Relaxed structures: Fd-3m ZrW2(111) on P63/mmc Nb4AlC3(0001)

1 cell of ZrW2(111) on 3 of Nb4AlC3(0001), with [1-10] along [1-100]; the film is strained by +1.0% and +1.0% in the plane and −0.6% along its normal. The learned potential PET-MAD placed the film on the substrate, for up to three pairs of terminations. DFT then relaxed up to 6 Å on each side of the interface, with the rest of the substrate held and the rest of the film rigid, and the same atoms of each slab alone.

The interface (3 Al, 9 C, 12 Nb, 12 W and 6 Zr atoms), relaxed in r2SCAN+rVV10:
42
Lattice="0 5.4305 0 -4.7029 -2.7152 0 0 0 38.4" pbc="T T F"
Al -4.698 0.902 7.521
Al -1.562 0.902 7.521
Al -3.13 3.617 7.521
Nb -3.138 0.001 9.729
Nb -0.002 0.001 9.729
Nb -1.57 2.716 9.729
C -1.57 -0.905 10.904
C -3.137 1.81 10.904
C -0.002 1.81 10.904
Nb -3.138 -1.81 12.204
Nb -1.57 0.906 12.204
Nb -0.002 3.621 12.204
C -3.139 0.002 13.529
C -0.003 0.003 13.523
C -1.571 2.716 13.526
Nb -4.693 -0.891 14.871
Nb -1.582 -0.899 14.872
Nb -3.135 1.793 14.87
C -3.136 -1.769 16.166
C -4.675 0.885 16.164
C -1.606 0.889 16.165
Nb -0.001 0.001 17.273
Nb -1.569 2.715 17.297
Nb -3.139 0.005 17.54
W -0.785 1.368 19.697
W -3.124 2.705 19.695
W -0.799 4.063 19.691
Zr -3.138 -0.002 21.248
W -0.002 5.428 21.862
Zr -1.57 2.712 22.378
W -3.92 -1.36 24.028
W -1.572 -0.004 24.024
W -3.92 1.353 24.024
Zr -1.568 2.713 25.654
W -3.136 -0.003 26.206
Zr -0.001 5.428 26.743
W -2.351 -1.355 28.393
W -4.695 0 28.397
W -2.351 1.351 28.393
Zr -4.694 2.712 29.963
W -1.564 2.713 30.442
Zr -3.13 0.001 30.939

The strained slab of Fd-3m ZrW2(111) alone (12 W and 6 Zr atoms), relaxed in r2SCAN+rVV10:
18
Lattice="0 5.4305 0 -4.7029 -2.7152 0 0 0 25.6" pbc="T T F"
W -0.816 1.39 7.204
W -3.105 2.713 7.204
W -0.816 4.03 7.227
Zr -3.143 0.002 8.656
W -0.003 0.012 9.289
Zr -1.578 2.713 9.834
W -3.923 -1.347 11.464
W -1.581 0.002 11.464
W -3.926 1.357 11.464
Zr -1.576 2.72 13.104
W -3.144 0.004 13.656
Zr -0.008 0.003 14.193
W -2.358 -1.349 15.843
W -2.359 1.357 15.843
W 0 2.721 15.846
Zr -4.702 -2.712 17.413
W -1.572 2.719 17.892
Zr -3.138 0.007 18.388

The interface (3 Al, 9 C, 12 Nb, 12 W and 6 Zr atoms), relaxed in r2SCAN+rVV10:
42
Lattice="0 5.4305 0 -4.7029 -2.7152 0 0 0 38.4" pbc="T T F"
Nb -3.133 -0.001 7.631
Nb -4.701 2.714 7.631
Nb -1.566 2.714 7.631
C -4.702 0.903 8.739
C -1.567 0.903 8.739
C -3.134 3.619 8.739
Nb -4.701 -0.904 10.114
Nb -1.566 -0.904 10.114
Nb -3.134 1.811 10.114
C -3.134 -0.003 11.41
C -4.702 2.713 11.41
C -1.567 2.713 11.41
Nb 0 3.616 12.748
Nb -1.562 0.903 12.751
Nb -3.132 3.616 12.754
C -4.702 -0.924 14.05
C -1.582 -0.898 14.046
C -3.12 1.815 14.048
Nb -3.142 0.003 15.234
Nb -4.7 2.7 15.233
Nb -1.557 2.717 15.234
Al -1.567 0.902 17.39
Al -3.135 3.617 17.39
Al -4.701 0.901 18.181
W -4.687 -1.835 19.582
W -2.382 -0.454 19.582
W -2.338 2.281 19.582
Zr -4.7 0.907 21.182
W -1.565 0.906 21.76
Zr -3.132 -1.809 22.277
W -3.136 0.904 23.926
W -0.78 2.269 23.926
W -0.78 4.977 23.926
Zr -3.132 -1.807 25.563
W -4.7 0.907 26.115
Zr -1.565 0.907 26.652
W -3.915 -0.446 28.302
W -3.915 2.26 28.302
W -1.556 3.625 28.306
Zr -1.555 0.907 29.872
W -3.128 3.622 30.351
Zr -4.694 0.911 30.848

The interface (3 Al, 9 C, 12 Nb, 12 W and 6 Zr atoms), relaxed in r2SCAN+rVV10:
42
Lattice="0 5.4305 0 -4.7029 -2.7152 0 0 0 38.4" pbc="T T F"
Al -4.698 0.902 7.643
Al -1.562 0.902 7.643
Al -3.13 3.617 7.643
Nb -3.138 0.001 9.851
Nb -0.002 0.001 9.851
Nb -1.57 2.716 9.851
C -1.57 -0.905 11.026
C -3.137 1.81 11.026
C -0.002 1.81 11.026
Nb -3.138 -1.81 12.326
Nb -1.57 0.906 12.326
Nb -0.002 3.621 12.326
C -1.573 2.714 13.65
C -3.138 0.004 13.651
C -0.001 0 13.651
Nb -1.567 -0.904 14.993
Nb -3.134 1.809 14.967
Nb -0.005 1.807 14.998
C -3.147 -1.79 16.29
C -1.55 0.904 16.291
C -0.015 3.602 16.291
Nb -3.095 0.029 17.481
Nb -1.616 2.737 17.486
Nb -0.001 5.379 17.479
Zr -4.673 -0.921 19.771
W -1.537 4.509 19.875
Zr -3.11 1.793 20.545
W -3.098 -0.932 22.186
W -0.771 0.427 22.186
W -0.759 3.163 22.186
Zr -3.112 1.787 23.809
W -4.679 -0.928 24.368
Zr -1.545 4.503 24.895
W -3.896 0.427 26.542
W -1.542 1.787 26.542
W -3.894 3.143 26.541
Zr -1.543 4.499 28.19
W -3.11 1.786 28.71
Zr -4.679 -0.93 29.345
W -2.316 0.398 30.792
W -2.311 3.167 30.791
W -0.007 4.5 30.791

The strained slab of Fd-3m ZrW2(111) alone (12 W and 6 Zr atoms), relaxed in r2SCAN+rVV10:
18
Lattice="0 5.4305 0 -4.7029 -2.7152 0 0 0 25.6" pbc="T T F"
Zr -0.026 1.797 7.204
W -1.589 -0.91 7.714
Zr -3.156 1.805 8.231
W -3.158 -0.908 9.783
W -0.802 0.453 9.783
W -0.802 3.163 9.783
Zr -3.156 1.807 11.419
W -0.021 1.805 11.949
Zr -1.589 -0.908 12.49
W -3.938 -2.268 14.136
W -3.94 0.446 14.138
W -1.586 1.806 14.137
Zr -1.587 -0.912 15.785
W -3.154 1.805 16.305
Zr -0.02 1.804 16.941
W -2.361 0.417 18.388
W -2.355 3.186 18.387
W -0.051 4.52 18.386
